Relaxed point defects in LaInS3 (Pnma)

Each is one defect in a periodic cell, named by the atoms that it adds and removes. Nearby atoms may have rearranged, and its site needn't be the most stable one. Unless it was free, the lattice is the bulk crystal's, which may come from another functional.

One interstitial In atom (In17La16S48, charge +3), loosely relaxed in r2SCAN:
81
Lattice="8.0615 -8.0673 0 8.0615 8.0673 0 0 0 13.6558" pbc="T T T"
S 9.271 -5.008 0.109
S 9.272 2.992 0.104
S 1.127 -1.006 0.209
S 9.346 -1.009 0.404
In 14.332 -1.011 0.538
In 5.441 -4.863 0.756
In 5.32 -1.009 0.788
In 5.441 2.848 0.756
In 11.557 -1.009 1.526
S 3.813 -3.006 1.561
S 3.817 0.991 1.564
S 11.83 -3.381 1.701
S 11.826 1.367 1.694
La 8.877 -7.013 2.387
La 8.697 -3.092 2.383
La 8.697 1.082 2.383
La 8.877 4.996 2.385
S 6.574 -5.031 2.98
S 6.547 -1.006 2.98
S 14.586 -1.005 2.957
S 6.575 3.017 2.98
S 2.538 -1.01 3.844
S 10.579 -5.104 3.926
S 10.621 -1.009 3.931
S 10.58 3.084 3.927
La 4.764 -3.007 4.541
La 4.764 0.989 4.543
La 12.839 -3.082 4.599
La 12.84 1.06 4.601
S 7.813 -7.077 5.267
S 7.851 -3.012 5.277
S 7.851 0.994 5.278
S 7.817 5.059 5.264
In 1.292 -1.007 6.007
In 9.322 -5.068 6.054
In 9.288 -1.008 6.123
In 9.32 3.05 6.053
S 5.222 -5.037 6.708
S 5.22 -1.011 6.679
S 13.289 -1.012 6.696
S 5.222 3.018 6.708
S 10.852 -3.012 6.976
S 2.793 1.002 6.982
S 10.853 0.997 6.97
S 10.853 5.052 6.986
In 6.722 -3.018 7.634
In 6.721 1 7.635
In 6.724 5.041 7.649
In 14.784 1.007 7.651
S 8.235 -5.033 8.398
S 8.218 -1.008 8.442
S 8.236 3.017 8.398
S 8.26 7.06 8.364
La 3.267 -1 9.114
La 11.33 -1 9.102
La 3.258 3.015 9.116
La 11.321 3.02 9.114
S 5.475 -3.01 9.794
S 5.485 0.993 9.802
S 13.554 0.976 9.842
S 5.484 5.075 9.835
S 9.579 -2.971 10.675
S 1.465 1.021 10.67
S 9.569 0.951 10.683
S 9.532 5.028 10.663
La 7.395 7.053 11.102
La 7.334 -4.988 11.256
La 7.208 -1.016 11.252
La 7.337 2.977 11.254
S 4.15 -1.009 12.096
S 4.284 2.95 12.067
S 12.347 3.102 12.067
S 12.333 -1.014 12.439
In 10.839 -3.206 12.797
In 10.842 1.189 12.794
In 2.691 1.011 12.855
In 10.75 5.041 12.851
S 6.951 -6.852 13.459
S 6.895 -2.939 13.46
S 6.896 0.919 13.459
S 6.956 4.83 13.463

One interstitial In atom (In17La16S48, charge +1), loosely relaxed in r2SCAN:
81
Lattice="8.0615 -8.0673 0 8.0615 8.0673 0 0 0 13.6558" pbc="T T T"
S 9.273 -5.062 0.062
S 9.276 3.039 0.063
S 1.165 -1.01 0.164
S 9.45 -1.011 0.389
In 14.187 -1.016 0.747
In 5.423 -4.887 0.756
In 5.38 -1.012 0.784
In 5.423 2.861 0.757
In 11.687 -1.015 1.483
S 11.709 -3.554 1.638
S 3.861 -2.963 1.56
S 3.862 0.94 1.561
S 11.713 1.527 1.636
La 8.794 -3.111 2.334
La 8.796 1.087 2.333
La 8.932 -7.074 2.372
La 8.931 5.054 2.373
S 6.638 -5.051 2.951
S 6.621 -1.011 2.967
S 6.64 3.029 2.952
S 14.945 -1.01 3.115
S 2.621 -1.013 3.889
S 10.759 -1.014 3.884
S 10.647 3.093 3.949
S 10.648 -5.123 3.952
La 12.933 -3.084 4.547
La 4.828 -3.003 4.52
La 4.83 0.975 4.522
La 12.937 1.056 4.544
S 7.933 -3.011 5.248
S 7.935 0.983 5.248
S 7.899 -7.036 5.295
S 7.901 5.007 5.294
In 1.334 -1.012 6.03
In 9.399 -5.045 6.08
In 9.394 -1.013 6.082
In 9.401 3.021 6.08
S 5.281 -5.03 6.666
S 5.284 -1.013 6.664
S 13.347 -1.015 6.66
S 5.28 3.001 6.667
S 10.928 -3.016 6.963
S 2.849 0.987 7.022
S 10.93 0.993 6.965
S 10.913 5.06 7.018
In 6.788 -3.017 7.605
In 6.791 0.992 7.606
In 14.843 1.007 7.636
In 6.778 5.035 7.636
S 8.281 -5.027 8.404
S 8.287 -1.012 8.412
S 8.281 3.007 8.405
S 8.277 7.055 8.387
La 3.287 -1.011 9.14
La 3.294 3.012 9.124
La 11.358 3.03 9.12
La 11.359 -1.012 9.169
S 5.538 -3 9.765
S 5.539 0.977 9.765
S 13.59 1.019 9.796
S 5.526 5.024 9.797
S 9.563 -3.018 10.686
S 1.479 0.995 10.658
S 9.566 0.988 10.683
S 9.542 5.046 10.656
La 7.272 -1.012 11.239
La 7.311 7.053 11.196
La 7.361 -5.018 11.276
La 7.366 2.991 11.275
S 12.266 -1.01 12.012
S 4.314 2.901 12.027
S 12.374 3.143 12.026
S 4.215 -1.012 12.081
In 10.94 -3.185 12.765
In 2.707 0.988 12.844
In 10.942 1.16 12.764
In 10.767 5.059 12.842
S 14.939 1.127 13.441
S 6.883 4.91 13.445
S 6.936 -2.956 13.462
S 6.938 0.929 13.463

One interstitial In atom (In17La16S48, charge +2, atomic moments summing to 0.7 μB), loosely relaxed in r2SCAN:
81
Lattice="8.0615 -8.0673 0 8.0615 8.0673 0 0 0 13.6558" pbc="T T T"
S 9.252 -5.035 0.101
S 9.253 3.023 0.099
S 1.123 -1.005 0.184
S 9.378 -1.008 0.391
In 14.172 -1.011 0.637
In 5.409 -4.878 0.764
In 5.329 -1.008 0.797
In 5.41 2.859 0.763
In 11.59 -1.009 1.51
S 3.818 -2.985 1.569
S 3.818 0.97 1.569
S 11.754 -3.448 1.671
S 11.754 1.43 1.668
La 8.872 -7.053 2.384
La 8.724 -3.091 2.369
La 8.724 1.076 2.367
La 8.872 5.04 2.384
S 6.587 -5.038 2.975
S 6.569 -1.007 2.979
S 14.737 -1.007 3.049
S 6.588 3.023 2.975
S 10.592 -5.109 3.939
S 2.55 -1.01 3.871
S 10.678 -1.01 3.907
S 10.592 3.087 3.939
La 4.772 -2.992 4.537
La 4.773 0.972 4.539
La 12.873 -3.072 4.583
La 12.875 1.051 4.584
S 7.836 -7.053 5.285
S 7.874 -3.006 5.267
S 7.877 0.987 5.266
S 7.837 5.034 5.285
In 1.29 -1.008 6.025
In 9.34 -5.05 6.073
In 9.329 -1.009 6.114
In 9.341 3.033 6.073
S 5.231 -5.03 6.687
S 5.227 -1.009 6.685
S 13.296 -1.01 6.699
S 5.23 3.009 6.688
S 10.873 -3.009 6.975
S 2.797 0.998 7.012
S 10.875 0.995 6.98
S 10.86 5.056 7.005
In 6.737 -3.015 7.623
In 6.739 0.998 7.622
In 14.797 1.01 7.649
In 6.734 5.04 7.648
S 8.237 -5.029 8.408
S 8.229 -1.008 8.435
S 8.237 3.015 8.409
S 8.248 7.059 8.386
La 3.253 -1.013 9.135
La 3.253 3.026 9.124
La 11.318 3.034 9.121
La 11.326 -1.013 9.173
S 5.489 -3.007 9.785
S 5.483 0.992 9.781
S 13.55 1.006 9.823
S 5.495 5.045 9.826
S 9.528 -2.998 10.689
S 1.453 1.01 10.668
S 9.536 0.979 10.685
S 9.509 5.037 10.671
La 7.205 -1.004 11.247
La 7.337 7.06 11.161
La 7.324 -5.012 11.273
La 7.327 2.984 11.271
S 4.168 -1.008 12.094
S 4.275 2.928 12.055
S 12.336 3.123 12.056
S 12.253 -1.009 12.155
In 10.863 -3.191 12.776
In 10.865 1.175 12.776
In 2.676 0.997 12.856
In 10.738 5.057 12.856
S 6.892 -2.949 13.465
S 6.894 0.928 13.469
S 14.948 1.152 13.469
S 6.889 4.895 13.469

S in place of one La atom (In16La15S49, charge +1), relaxed in r2SCAN:
80
Lattice="8.0615 -8.0673 0 8.0615 8.0673 0 0 0 13.6558" pbc="T T T"
S 9.179 -0.992 0.156
S 9.176 3.015 0.153
S 9.311 -5.49 0.69
S 1.249 -0.562 0.688
In 5.404 -5.134 0.79
In 5.425 -1.249 0.789
In 13.466 -0.916 0.792
In 5.424 3.267 0.789
S 3.763 -3.074 1.44
S 11.819 -2.974 1.439
S 3.912 1.005 1.539
S 11.884 1.01 1.513
S 1.757 1.009 1.892
La 8.774 1.013 2.347
La 8.81 -3.156 2.475
La 8.807 5.173 2.475
S 6.435 -4.962 3.033
S 14.498 -1.091 3.035
S 6.573 -1.044 2.975
S 6.566 3.06 2.977
S 10.58 -1.011 3.83
S 10.584 3.027 3.832
S 10.793 -4.964 3.929
S 2.731 -1.09 3.929
La 12.887 1.003 4.453
La 4.781 -3.051 4.556
La 12.841 -2.999 4.561
La 4.807 1.003 4.605
S 7.853 -7.064 5.253
S 7.876 -3.04 5.276
S 7.827 1.006 5.277
S 7.873 5.053 5.279
In 9.367 -5.096 5.97
In 1.309 -0.961 5.973
In 9.361 -1.007 6.011
In 9.36 3.021 6.011
S 5.218 -5.033 6.681
S 5.261 -1.009 6.741
S 13.279 -1.022 6.685
S 5.262 3.021 6.738
S 10.851 -3.028 7.014
S 2.824 1.01 7.009
S 10.858 1.008 6.954
S 10.852 5.048 7.014
In 14.836 1.007 7.529
In 6.744 -3.041 7.63
In 6.743 5.056 7.635
In 6.757 1.007 7.687
S 8.266 -5.033 8.378
S 8.261 -1.029 8.42
S 8.264 3.044 8.419
S 8.266 7.051 8.381
La 3.249 -1.013 9.106
La 11.29 -1.01 9.083
La 3.248 3.036 9.101
La 11.286 3.024 9.084
S 13.513 1.01 9.653
S 5.469 -3.019 9.796
S 5.47 5.033 9.802
S 5.497 1.008 9.866
S 1.475 1.009 10.668
S 9.437 1.005 10.691
S 9.47 -3.114 10.757
S 9.471 5.124 10.757
La 7.14 -5.082 11.149
La 7.14 7.097 11.147
La 7.294 -1.027 11.315
La 7.295 3.036 11.313
S 12.255 -0.905 11.99
S 12.253 2.919 11.988
S 4.208 -1.114 12.126
S 4.21 3.125 12.129
In 2.924 1.006 12.649
In 10.835 -2.782 12.779
In 10.836 4.799 12.779
In 10.68 1.01 12.867
S 14.81 1.007 13.171
S 6.971 -3.227 13.476
S 6.97 5.241 13.473
S 6.671 1.005 13.616

S in place of one La atom (In16La15S49, charge -1), loosely relaxed in r2SCAN:
80
Lattice="8.0615 -8.0673 0 8.0615 8.0673 0 0 0 13.6558" pbc="T T T"
S 9.137 6.943 0.092
S 9.182 -0.97 0.169
S 9.215 3.012 0.196
In 5.393 -5.121 0.804
In 5.324 -1.137 0.805
In 13.426 -0.948 0.794
In 5.434 3.249 0.761
S 3.782 -3.061 1.54
S 11.869 -3.003 1.522
S 3.564 0.747 1.509
S 1.525 0.096 1.643
S 11.889 1.01 1.559
La 8.821 -3.233 2.331
La 8.762 1.009 2.343
La 8.957 5.26 2.459
S 6.498 -5.004 3.012
S 14.552 -1.099 2.995
S 6.566 -1.02 2.972
S 6.491 2.989 2.983
S 10.591 -1.018 3.831
S 10.753 -5.019 3.901
S 10.628 3.024 3.874
S 2.845 -1.163 4.135
La 12.821 -3.016 4.501
La 12.922 0.978 4.46
La 4.872 -3.072 4.586
La 4.776 0.974 4.597
S 7.874 -7.088 5.29
S 7.892 -3.037 5.265
S 7.855 1.023 5.268
S 7.908 5.041 5.268
In 9.374 -5.086 5.967
In 9.373 -0.998 6.005
In 9.397 3.029 6.041
In 1.316 -0.98 6.064
S 5.259 -5.041 6.709
S 13.3 -1.02 6.669
S 5.263 3.024 6.714
S 5.291 -1.013 6.778
S 10.867 -3.018 6.997
S 2.836 1.014 7.049
S 10.889 1.02 6.977
S 10.884 5.026 7.102
In 14.852 1.015 7.577
In 6.752 5.057 7.605
In 6.793 -3.022 7.664
In 6.772 1.019 7.665
S 8.282 -5.025 8.395
S 8.291 -0.976 8.397
S 8.266 3.045 8.414
S 8.265 7.045 8.418
La 11.304 -0.997 9.11
La 11.325 3.036 9.145
La 3.252 3.065 9.097
La 3.281 -1.01 9.178
S 13.549 1.024 9.725
S 5.529 -3.008 9.846
S 5.521 1.022 9.846
S 5.492 5.074 9.767
S 9.516 -2.964 10.618
S 1.494 1.014 10.643
S 9.483 1.023 10.707
S 9.499 5.075 10.748
La 7.155 7.124 11.221
La 7.315 -5.038 11.306
La 7.269 -0.99 11.336
La 7.321 3.043 11.316
S 4.326 3.174 12.042
S 4.129 -0.98 12.116
S 12.226 -0.984 12.074
S 12.277 2.974 12.064
In 2.842 1.285 12.696
In 10.693 -2.949 12.828
In 10.722 1.009 12.887
In 10.821 4.904 12.853
S 14.871 1.01 13.32
S 6.872 5.127 13.403
S 6.825 -3.05 13.493
S 9.306 -4.958 13.633
S 6.664 1.045 13.607

S in place of one La atom (In16La15S49, charge -3), relaxed in r2SCAN:
80
Lattice="8.0615 -8.0673 0 8.0615 8.0673 0 0 0 13.6558" pbc="T T T"
S 9.258 -4.986 0.014
S 9.263 -1.011 0.171
S 9.286 3.049 0.171
In 5.349 -5.035 0.808
In 5.321 -0.963 0.812
In 5.337 3.033 0.836
In 13.446 -1.001 0.853
S 11.865 -3.051 1.543
S 3.781 -2.971 1.532
S 11.896 1.017 1.541
S 0.684 -0.288 1.622
S 3.883 1.017 1.554
La 8.822 -3.226 2.301
La 8.81 1.004 2.313
La 8.82 5.181 2.401
S 6.639 -1.021 2.947
S 6.477 -4.996 3.002
S 6.621 3.023 2.973
S 14.303 -1.135 3.189
S 10.709 -5.016 3.923
S 10.564 -1.015 3.854
S 10.639 3.009 3.881
S 2.813 -1.118 4.051
La 4.834 -3.057 4.544
La 4.766 0.99 4.489
La 12.866 0.988 4.49
La 12.751 -3.053 4.567
S 7.863 -7.084 5.291
S 7.88 -3.041 5.26
S 7.859 1.024 5.267
S 7.918 5.047 5.287
In 9.36 -5.092 5.994
In 1.347 -0.976 6.03
In 9.344 -1.001 6.019
In 9.394 3.036 6.042
S 5.252 -5.035 6.7
S 5.289 -1.003 6.733
S 13.286 -1.026 6.719
S 5.268 3.022 6.717
S 10.849 -3.014 7.031
S 2.847 1.017 7.027
S 10.881 1.014 6.99
S 10.896 5.037 7.08
In 6.781 -3.021 7.637
In 6.772 1.022 7.641
In 14.859 1.007 7.583
In 6.771 5.057 7.622
S 8.273 -5.015 8.399
S 8.287 -0.981 8.406
S 8.278 3.039 8.421
S 8.281 7.051 8.416
La 11.321 -1.003 9.144
La 11.344 3.045 9.148
La 3.272 3.055 9.143
La 3.291 -0.991 9.186
S 13.55 1.029 9.719
S 5.536 -3.02 9.809
S 5.544 1.033 9.815
S 5.516 5.05 9.792
S 9.548 -2.977 10.644
S 1.568 1.07 10.615
S 9.534 1.029 10.696
S 9.545 5.067 10.708
La 7.324 -5.043 11.324
La 7.198 7.116 11.258
La 7.29 -0.994 11.364
La 7.332 3.057 11.379
S 4.298 -0.983 12.057
S 12.26 -1.028 12.08
S 12.287 3.022 12.059
S 4.304 3.079 12.066
In 10.754 -3.037 12.848
In 10.861 5.011 12.833
In 10.78 0.997 12.864
In 2.747 1.163 12.882
S 14.755 1.023 13.223
S 1.27 -0.88 13.437
S 6.828 -3.019 13.51
S 6.889 1.04 13.471
S 6.886 5.124 13.526

S in place of one La atom (In16La15S49, charge -5), loosely relaxed in r2SCAN:
80
Lattice="8.0615 -8.0673 0 8.0615 8.0673 0 0 0 13.6558" pbc="T T T"
S 9.276 -0.996 0.047
S 9.264 3.043 0.156
In 5.294 -5.058 0.789
In 5.341 -1.015 0.818
In 13.384 -1.02 0.809
In 5.317 3.013 0.804
S 11.841 -3.099 1.523
S 3.76 -2.979 1.52
S 11.853 0.982 1.521
S 3.923 1.007 1.553
La 8.798 0.911 2.28
La 8.809 5.293 2.3
S 8.757 -6.618 2.398
La 8.821 -4.116 2.355
S 6.665 3.041 2.929
S 14.476 -1.084 3.022
S 6.553 -0.989 2.998
S 6.098 -4.935 3.137
S 10.555 3.033 3.838
S 10.704 -0.965 3.895
S 2.679 -1.054 3.954
S 10.994 -4.977 4.129
La 4.831 0.998 4.481
La 12.831 1.019 4.513
La 4.695 -2.989 4.565
La 12.905 -2.985 4.55
S 7.882 0.991 5.247
S 7.923 -3.075 5.267
S 7.881 5.08 5.259
S 7.818 -7.009 5.354
In 9.401 -1.052 5.989
In 1.295 -0.922 5.996
In 9.357 3.035 6
In 9.419 -5.084 6.051
S 5.222 -4.996 6.726
S 5.275 -0.998 6.719
S 13.321 -1.027 6.722
S 5.31 3.012 6.752
S 10.887 1.025 6.998
S 10.844 5.062 7.036
S 10.908 -3.029 7.07
S 2.844 1.004 7.076
In 6.786 -3.031 7.602
In 6.785 1.008 7.628
In 14.868 1.022 7.629
In 6.79 5.042 7.642
S 8.289 -5.006 8.446
S 8.288 -0.987 8.36
S 8.308 3.017 8.38
S 8.291 7.025 8.412
La 11.351 -1.008 9.125
La 11.336 3.053 9.122
La 3.264 -1.02 9.184
La 3.285 3.044 9.212
S 13.554 1.017 9.74
S 5.536 -3 9.792
S 5.559 0.999 9.806
S 5.555 5.043 9.816
S 9.602 -2.919 10.566
S 9.551 1.027 10.623
S 9.543 4.994 10.627
S 1.55 0.964 10.651
La 7.258 -5.066 11.293
La 7.3 7.096 11.336
La 7.324 -1.006 11.364
La 7.294 3.016 11.371
S 4.297 3.007 12.043
S 4.245 -0.981 12.075
S 12.313 -1 12.054
S 12.244 3.039 12.053
In 10.796 -3.001 12.795
In 10.732 0.997 12.832
In 10.756 5.087 12.819
In 2.567 0.989 13.036
S 14.795 1.03 13.279
S 9.288 -4.959 13.352
S 6.896 0.999 13.444
S 6.829 -3.066 13.506
S 6.835 5.051 13.492
S 1.163 -1.071 13.639

S in place of one La atom (In16La15S49, charge -2, atomic moments summing to 0.7 μB), loosely relaxed in r2SCAN:
80
Lattice="8.0615 -8.0673 0 8.0615 8.0673 0 0 0 13.6558" pbc="T T T"
S 9.245 -4.992 0.015
S 9.255 -1.022 0.164
S 9.274 3.04 0.167
In 5.367 -5.061 0.814
In 5.326 -0.973 0.812
In 13.365 -1.012 0.803
In 5.35 3.044 0.82
S 11.861 -3.059 1.544
S 3.791 -2.991 1.531
S 3.891 1.027 1.548
S 11.879 1.021 1.545
S 0.785 -0.186 1.759
La 8.823 -3.227 2.319
La 8.814 0.986 2.322
La 8.856 5.131 2.403
S 6.634 -1.021 2.949
S 6.483 -5 3.015
S 6.631 3.03 2.96
S 14.393 -1.1 3.069
S 10.733 -5.005 3.924
S 10.592 -1.013 3.854
S 10.632 3.015 3.877
S 2.795 -1.114 4.029
La 12.795 -3.04 4.538
La 4.779 1.002 4.499
La 12.884 1.003 4.48
La 4.843 -3.05 4.55
S 7.87 -7.078 5.285
S 7.885 -3.038 5.261
S 7.862 1.023 5.265
S 7.907 5.06 5.268
In 9.372 -5.079 5.994
In 1.337 -0.973 6.027
In 9.353 -1.003 6.015
In 9.381 3.038 6.038
S 5.25 -5.032 6.703
S 5.278 -1 6.73
S 13.301 -1.019 6.685
S 5.271 3.026 6.717
S 10.864 -3.01 7.027
S 2.842 1.019 7.021
S 10.884 1.02 6.974
S 10.887 5.038 7.068
In 6.777 -3.018 7.642
In 6.769 1.022 7.643
In 14.866 1.013 7.581
In 6.773 5.059 7.616
S 8.274 -5.017 8.402
S 8.279 -0.982 8.402
S 8.278 3.047 8.423
S 8.281 7.051 8.417
La 11.319 -0.991 9.123
La 11.339 3.034 9.136
La 3.262 3.051 9.138
La 3.276 -0.988 9.177
S 13.559 1.02 9.719
S 5.517 -3.006 9.817
S 5.528 1.019 9.818
S 5.509 5.062 9.779
S 9.538 -2.976 10.641
S 1.534 1.048 10.655
S 9.523 1.029 10.694
S 9.521 5.094 10.756
La 7.318 -5.045 11.318
La 7.186 7.115 11.252
La 7.295 -0.991 11.352
La 7.318 3.051 11.368
S 12.302 2.979 12.045
S 4.191 -0.983 12.094
S 12.245 -1.027 12.064
S 4.301 3.097 12.051
In 10.737 -3.041 12.844
In 10.882 4.926 12.839
In 10.761 0.987 12.863
In 2.759 1.199 12.872
S 14.786 1.001 13.286
S 6.816 -3.025 13.492
S 6.877 1.028 13.467
S 6.88 5.126 13.51
S 1.27 -0.902 13.616

S in place of one In atom (In15La16S49, charge +1), loosely relaxed in r2SCAN:
80
Lattice="8.0615 -8.0673 0 8.0615 8.0673 0 0 0 13.6558" pbc="T T T"
S 1.212 -0.947 0.028
S 9.264 -1.011 0.162
S 9.275 3.035 0.162
In 5.321 -5.046 0.806
In 13.378 -1.016 0.808
In 5.259 -0.94 0.806
In 5.272 2.965 0.81
S 3.833 -3.01 1.546
S 11.875 -3.045 1.539
S 3.773 1.015 1.605
S 11.886 1.005 1.575
La 8.817 -7.073 2.303
La 8.819 1.011 2.313
La 8.834 5.039 2.332
La 8.833 -3.011 2.353
S 6.584 -1.017 2.944
S 6.589 3.038 2.947
S 6.617 -5.042 2.951
S 14.663 -1.016 2.96
S 10.605 -5.034 3.856
S 2.554 -1.021 3.86
S 10.638 -1.02 3.863
S 10.631 3.037 3.855
La 4.801 -3.027 4.522
La 12.863 -3.041 4.522
La 4.785 1.01 4.488
La 12.867 1.017 4.523
S 7.873 1.009 5.242
S 7.862 -7.064 5.262
S 7.867 -3.03 5.264
S 7.868 5.049 5.273
In 9.363 -5.049 6.034
In 1.307 -1.007 6.04
In 9.367 -1.006 6.021
In 9.37 3.026 6.017
S 5.262 -5.034 6.704
S 5.262 -1.012 6.663
S 13.323 -1.026 6.698
S 5.264 3.022 6.663
S 10.886 -3.031 6.974
S 2.826 1.008 6.984
S 10.894 1.009 6.969
S 10.889 5.05 6.984
In 6.78 -3.031 7.643
In 6.773 1.006 7.614
In 14.823 1.005 7.643
In 6.777 5.049 7.652
S 8.289 -5.09 8.447
S 8.273 -1.013 8.394
S 8.273 3.029 8.392
S 8.292 7.109 8.461
La 3.334 -1.015 9.114
La 11.321 -1.005 9.133
La 3.329 3.035 9.095
La 11.324 3.016 9.132
S 5.507 -2.995 9.816
S 5.535 1.011 9.785
S 13.557 1.004 9.804
S 5.503 5 9.832
S 9.54 -3.017 10.67
S 9.531 1.003 10.689
S 9.546 5.024 10.672
S 1.628 1.023 10.869
La 7.243 -5.036 11.335
La 7.336 -1.003 11.34
La 7.358 3.006 11.335
La 7.263 7.038 11.357
S 12.283 -1.011 12.079
S 4.169 -0.937 12.081
S 4.127 2.931 12.084
S 12.282 3.028 12.08
In 10.766 -2.999 12.839
S 2.647 1.062 12.76
In 10.782 5.042 12.839
In 10.788 1.011 12.856
S 6.873 -3.07 13.477
S 6.843 1.01 13.509
S 14.882 0.999 13.497
S 6.84 5.045 13.467
S 9.265 -5.114 13.653

La in place of one S atom (In16La17S47, charge +1), loosely relaxed in r2SCAN:
80
Lattice="8.0615 -8.0673 0 8.0615 8.0673 0 0 0 13.6558" pbc="T T T"
S 6.372 0.812 0.008
S 9.144 -0.984 0.189
S 9.073 2.981 0.198
In 5.629 -1.617 0.61
S 1.618 -0.87 0.566
S 9.8 -5.254 0.659
In 5.335 -5.186 0.729
In 13.38 -0.836 0.724
In 5.371 3.544 0.682
S 3.867 -3.199 1.522
S 11.844 -2.706 1.559
S 11.842 1.039 1.558
La 3.996 0.964 1.692
La 8.983 -3.084 2.333
La 8.561 1.006 2.325
La 8.845 5.093 2.339
La 8.44 -7.056 2.362
S 6.492 -5.011 2.98
S 14.55 -1.028 2.977
S 6.317 -0.935 2.985
S 6.392 2.939 3.064
S 10.804 -5.166 3.834
S 2.678 -0.877 3.819
S 10.567 3.038 3.842
S 10.575 -0.978 3.867
La 4.774 -3.022 4.517
La 12.88 -3.034 4.507
La 12.757 1.016 4.507
La 4.919 1.019 4.964
S 7.899 -3.054 5.192
S 7.899 5.079 5.212
S 7.903 -7.047 5.256
S 7.865 0.986 5.323
In 9.426 -5.058 5.969
In 1.363 -0.978 5.988
In 9.368 -1.036 6.03
In 9.363 3.048 6.022
S 5.223 -5.055 6.645
S 13.292 -0.99 6.64
S 5.3 -1.073 6.802
S 5.305 3.089 6.812
S 10.884 -3.035 6.931
S 10.854 1.022 7.01
S 10.88 5.063 6.954
S 2.837 1.001 7.054
In 6.792 -3.093 7.581
In 14.788 1.001 7.555
In 6.806 5.117 7.597
In 6.887 1.009 7.777
S 8.289 -5.074 8.324
S 8.3 7.091 8.344
S 8.304 -1.059 8.417
S 8.301 3.078 8.417
La 11.309 -1.008 9.125
La 11.296 3.031 9.134
La 3.267 3.071 9.104
La 3.279 -1.039 9.152
S 5.542 -3.113 9.743
S 13.537 1.012 9.729
S 5.547 5.166 9.735
S 5.513 0.982 9.857
S 1.49 0.992 10.614
S 9.45 -3.069 10.707
S 9.41 1.02 10.716
S 9.433 5.065 10.733
La 7.237 -5.104 11.132
La 7.248 7.094 11.196
La 7.282 -1.042 11.306
La 7.197 3.046 11.357
S 4.252 3.291 11.779
S 4.287 -1.308 11.982
S 12.194 -0.94 12.03
S 12.177 2.974 12.051
In 3.052 1.062 12.531
In 10.759 -2.978 12.832
In 10.651 1.007 12.887
In 10.701 4.983 12.87
S 14.955 1.022 13.381
S 7.121 -3.385 13.464
S 6.965 5.328 13.485

La in place of one S atom (In16La17S47, charge +3), relaxed in r2SCAN:
80
Lattice="8.0615 -8.0673 0 8.0615 8.0673 0 0 0 13.6558" pbc="T T T"
S 9.155 3.043 0.122
In 6.853 -2.561 0.224
S 9.029 -0.96 0.186
S 8.666 -4.438 0.311
S 1.406 -0.998 0.348
In 5.268 3.257 0.725
In 13.347 -0.988 0.763
In 13.187 2.666 0.906
La 4.409 -0.649 1.099
S 3.167 1.778 1.268
S 3.818 -3.313 1.534
S 11.812 -2.887 1.551
S 11.672 0.846 1.573
La 8.605 -6.962 2.301
La 8.6 1.061 2.279
La 8.778 5.074 2.326
La 9.093 -2.941 2.743
S 6.637 -1.253 2.734
S 6.459 -5.024 2.989
S 14.579 -0.95 2.954
S 6.418 3.036 2.951
S 2.696 -0.878 3.748
S 10.53 3.049 3.85
S 10.662 -4.993 3.993
S 10.623 -0.9 3.968
La 4.737 -3.019 4.536
La 12.875 -2.933 4.545
La 12.774 1.07 4.563
La 4.726 1.136 4.785
S 7.858 -7.008 5.234
S 7.751 1.021 5.21
S 7.835 5.13 5.214
S 7.775 -2.983 5.337
In 1.296 -0.937 5.958
In 9.283 3.074 5.991
In 9.299 -4.98 6.086
In 9.286 -0.921 6.074
S 5.173 -4.983 6.698
S 5.185 -0.939 6.722
S 13.249 -0.929 6.69
S 5.198 3.152 6.728
S 10.82 5.135 6.933
S 10.802 -2.926 7.024
S 2.751 1.091 7.024
S 10.79 1.088 6.997
In 6.717 1.118 7.65
In 14.746 1.064 7.61
In 6.741 5.168 7.631
In 6.672 -2.956 7.674
S 8.171 -4.973 8.405
S 8.17 -0.901 8.4
S 8.212 3.127 8.359
S 8.235 7.159 8.369
La 3.177 -0.935 9.111
La 11.234 -0.912 9.149
La 11.237 3.107 9.104
La 3.18 3.17 9.126
S 5.405 -2.946 9.824
S 13.483 1.079 9.785
S 5.39 1.175 9.785
S 5.456 5.169 9.782
S 9.29 -2.887 10.71
S 1.279 1.121 10.666
S 9.424 1.14 10.666
S 9.445 5.11 10.679
La 7.154 -4.97 11.202
La 7.114 -0.758 11.168
La 7.169 7.121 11.245
La 7.203 3.139 11.332
S 4.128 -0.95 11.958
S 4.025 3.296 11.989
S 12.132 -0.912 12.075
S 12.316 3.094 12.141
In 2.778 1.15 12.544
In 10.667 1.093 12.813
In 10.699 5.005 12.825
In 10.569 -2.853 12.867
S 14.874 1 13.478
S 6.517 1.137 13.504
S 6.823 5.164 13.465
